Relaxed structures: Fm-3m Li2O(111) on Pnma Sr2Sn(100)

6 cells of Li2O(111) on 1 of Sr2Sn(100), with [1-21] along [010]; the film is strained by +4.1% and −4.3% in the plane and +0.3% along its normal. The learned potential PET-MAD placed the film on the substrate, for up to three pairs of terminations. DFT then relaxed up to 6 Å on each side of the interface, with the rest of the substrate held and the rest of the film rigid, and the same atoms of each slab alone.

The interface (84 Li, 42 O, 12 Sn and 24 Sr atoms), relaxed in r2SCAN+rVV10:
162
Lattice="5.3505 0 0 0 10.0776 0 0 0 56" pbc="T T F"
Sr 1.34 8.2 6.625
Sr 1.336 4.123 7.106
Sn 4.017 6.237 7.892
Sn 1.341 1.127 8.342
Sr 4.016 9.497 9.06
Sr 4.018 3.242 10.033
Sr 1.345 6.861 10.487
Sr 1.338 0.743 11.651
Sn 1.338 3.962 12.449
Sn 4.013 9 12.429
Sr 4.013 5.782 13.227
Sr 4.013 1.824 14.357
Sr 1.338 8.253 14.715
Sr 1.338 4.296 15.845
Sn 1.338 1.077 16.643
Sn 4.013 6.116 16.623
Sr 4.013 9.335 17.421
Sr 4.013 3.214 18.552
Sr 1.338 6.863 18.909
Sr 1.338 0.743 20.04
Sn 1.338 3.962 20.837
Sn 4.013 9 20.817
Sr 4.013 5.782 21.615
Sr 4.013 1.824 22.745
Sr 1.338 8.253 23.103
Sr 1.338 4.296 24.233
Sn 1.338 1.077 25.031
Sn 4.013 6.116 25.012
Sr 4.007 9.324 25.797
Sr 4.001 3.254 26.984
Sr 1.298 6.874 27.363
Sr 1.353 0.731 28.351
Sn 3.998 9.039 29.158
Sn 1.279 3.975 29.29
Sr 3.92 5.942 30.064
Sr 4.292 1.772 31.118
Li 1.873 9.235 31.693
Li 4.425 8.438 32
Li 1.61 3.569 32.06
Li 1.543 6.433 32.204
Li 4.279 4.737 32.585
O 3.375 6.415 32.827
O 0.746 8.146 32.927
O 3.347 9.921 32.986
O 0.417 1.564 33.092
O 3.305 3.138 33.055
O 0.659 4.896 33.136
Li 2.155 1.384 33.233
Li 5.335 9.82 33.485
Li 5.14 6.595 33.558
Li 2.547 8.156 33.553
Li 5.314 3.244 33.737
Li 2.417 4.861 33.702
Li 4.07 1.466 33.819
Li 0.696 8.19 34.914
Li 3.326 9.795 34.936
Li 0.744 1.469 35.011
Li 3.281 3.204 34.992
Li 0.643 4.942 35.023
Li 3.352 6.52 34.963
O 2.51 1.473 35.605
O 5.116 6.554 35.648
O 2.467 8.182 35.619
O 5.14 9.9 35.605
O 5.111 3.156 35.661
O 2.445 4.867 35.662
Li 4.25 1.476 36.329
Li 1.55 3.188 36.307
Li 4.228 4.853 36.317
Li 1.571 6.555 36.309
Li 4.261 8.203 36.291
Li 1.578 9.863 36.286
Li 2.422 1.491 37.615
Li 5.097 3.17 37.615
Li 2.422 4.85 37.615
Li 5.097 6.53 37.615
Li 2.422 8.209 37.615
Li 5.097 9.889 37.615
O 4.212 1.489 38.278
O 1.537 3.169 38.278
O 4.212 4.849 38.278
O 1.537 6.528 38.278
O 4.212 8.208 38.278
O 1.537 9.887 38.278
Li 0.651 1.49 38.942
Li 3.326 3.17 38.942
Li 0.651 4.85 38.942
Li 3.326 6.529 38.942
Li 0.651 8.209 38.942
Li 3.326 9.889 38.942
Li 4.205 1.491 40.258
Li 1.53 3.17 40.258
Li 4.205 4.85 40.258
Li 1.53 6.53 40.258
Li 4.205 8.209 40.258
Li 1.53 9.889 40.258
O 0.645 1.489 40.921
O 3.321 3.169 40.921
O 0.645 4.849 40.921
O 3.321 6.528 40.921
O 0.645 8.208 40.921
O 3.321 9.887 40.921
Li 2.434 1.49 41.585
Li 5.11 3.17 41.585
Li 2.434 4.85 41.585
Li 5.11 6.529 41.585
Li 2.434 8.209 41.585
Li 5.11 9.889 41.585
Li 0.638 1.491 42.901
Li 3.313 3.17 42.901
Li 0.638 4.85 42.901
Li 3.313 6.53 42.901
Li 0.638 8.209 42.901
Li 3.313 9.889 42.901
O 2.429 1.489 43.564
O 5.104 3.169 43.564
O 2.429 4.849 43.564
O 5.104 6.528 43.564
O 2.429 8.208 43.564
O 5.104 9.887 43.564
Li 4.218 1.49 44.228
Li 1.543 3.17 44.228
Li 4.218 4.85 44.228
Li 1.543 6.529 44.228
Li 4.218 8.209 44.228
Li 1.543 9.889 44.228
Li 2.401 1.489 45.527
Li 5.076 3.169 45.527
Li 2.401 4.849 45.527
Li 5.076 6.528 45.527
Li 2.401 8.208 45.527
Li 5.076 9.887 45.527
O 4.191 1.49 46.178
O 1.516 3.169 46.178
O 4.191 4.849 46.178
O 1.516 6.529 46.178
O 4.191 8.208 46.178
O 1.516 9.888 46.178
Li 0.618 1.489 46.84
Li 3.293 3.169 46.84
Li 0.618 4.848 46.84
Li 3.293 6.528 46.84
Li 0.618 8.207 46.84
Li 3.293 9.887 46.84
Li 4.152 1.492 48.145
Li 1.476 3.171 48.145
Li 4.152 4.851 48.145
Li 1.476 6.53 48.145
Li 4.152 8.21 48.145
Li 1.476 9.889 48.145
O 0.583 1.489 48.807
O 3.258 3.168 48.807
O 0.583 4.848 48.807
O 3.258 6.528 48.807
O 0.583 8.207 48.807
O 3.258 9.887 48.807
Li 2.347 1.49 49.44
Li 5.022 3.169 49.44
Li 2.347 4.849 49.44
Li 5.022 6.528 49.44
Li 2.347 8.208 49.44
Li 5.022 9.888 49.44

The strained slab of Fm-3m Li2O(111) alone (84 Li and 42 O atoms), relaxed in r2SCAN+rVV10:
126
Lattice="5.3505 0 0 0 10.0776 0 0 0 30.24" pbc="T T F"
Li 4.28 1.49 6.574
Li 1.604 3.168 6.574
Li 4.279 4.85 6.574
Li 1.605 6.529 6.574
Li 4.279 8.209 6.575
Li 1.605 9.886 6.574
O 0.699 1.49 7.206
O 3.374 3.17 7.206
O 0.699 4.849 7.205
O 3.374 6.529 7.205
O 0.699 8.208 7.206
O 3.374 9.888 7.206
Li 2.481 1.49 7.875
Li 5.156 3.171 7.874
Li 2.481 4.848 7.874
Li 5.157 6.529 7.874
Li 2.481 8.208 7.876
Li 5.157 9.889 7.875
Li 0.662 1.492 9.184
Li 3.338 3.17 9.184
Li 0.662 4.85 9.185
Li 3.338 6.527 9.184
Li 0.662 8.209 9.184
Li 3.337 9.888 9.184
O 2.447 1.491 9.847
O 5.122 3.171 9.847
O 2.447 4.85 9.847
O 5.122 6.53 9.847
O 2.446 8.209 9.847
O 5.122 9.889 9.847
Li 4.231 1.491 10.51
Li 1.557 3.171 10.51
Li 4.232 4.85 10.51
Li 1.557 6.531 10.51
Li 4.231 8.21 10.51
Li 1.556 9.89 10.51
Li 2.412 1.492 11.814
Li 5.087 3.172 11.814
Li 2.412 4.852 11.814
Li 5.087 6.531 11.814
Li 2.412 8.211 11.814
Li 5.087 9.89 11.814
O 4.202 1.491 12.477
O 1.527 3.171 12.477
O 4.202 4.85 12.477
O 1.527 6.53 12.477
O 4.202 8.21 12.477
O 1.527 9.889 12.477
Li 0.641 1.492 13.141
Li 3.316 3.172 13.141
Li 0.641 4.851 13.141
Li 3.316 6.531 13.141
Li 0.641 8.211 13.141
Li 3.316 9.89 13.141
Li 4.195 1.492 14.457
Li 1.52 3.172 14.457
Li 4.195 4.852 14.457
Li 1.52 6.531 14.457
Li 4.195 8.211 14.457
Li 1.52 9.89 14.457
O 0.635 1.491 15.12
O 3.311 3.171 15.12
O 0.635 4.85 15.12
O 3.311 6.53 15.12
O 0.635 8.21 15.12
O 3.311 9.889 15.12
Li 2.424 1.492 15.784
Li 5.1 3.172 15.784
Li 2.424 4.851 15.784
Li 5.1 6.531 15.784
Li 2.424 8.211 15.784
Li 5.1 9.89 15.784
Li 0.628 1.492 17.101
Li 3.303 3.172 17.101
Li 0.628 4.852 17.101
Li 3.303 6.531 17.101
Li 0.628 8.211 17.101
Li 3.303 9.89 17.101
O 2.419 1.491 17.763
O 5.094 3.171 17.763
O 2.419 4.85 17.763
O 5.094 6.53 17.763
O 2.419 8.21 17.763
O 5.094 9.889 17.763
Li 4.208 1.492 18.427
Li 1.533 3.172 18.427
Li 4.208 4.851 18.427
Li 1.533 6.531 18.427
Li 4.208 8.211 18.427
Li 1.533 9.89 18.427
Li 2.391 1.491 19.727
Li 5.066 3.171 19.727
Li 2.391 4.85 19.727
Li 5.066 6.53 19.727
Li 2.391 8.21 19.727
Li 5.066 9.889 19.727
O 4.181 1.492 20.378
O 1.506 3.171 20.378
O 4.181 4.851 20.378
O 1.506 6.53 20.378
O 4.181 8.21 20.378
O 1.506 9.889 20.378
Li 0.608 1.491 21.04
Li 3.283 3.17 21.04
Li 0.608 4.85 21.04
Li 3.283 6.529 21.04
Li 0.608 8.209 21.04
Li 3.283 9.889 21.04
Li 4.142 1.493 22.344
Li 1.466 3.173 22.344
Li 4.142 4.852 22.344
Li 1.466 6.532 22.344
Li 4.142 8.212 22.344
Li 1.466 9.891 22.344
O 0.573 1.491 23.007
O 3.248 3.17 23.007
O 0.573 4.85 23.007
O 3.248 6.529 23.007
O 0.573 8.209 23.007
O 3.248 9.889 23.007
Li 2.337 1.491 23.64
Li 5.012 3.171 23.64
Li 2.337 4.851 23.64
Li 5.012 6.53 23.64
Li 2.337 8.21 23.64
Li 5.012 9.889 23.64
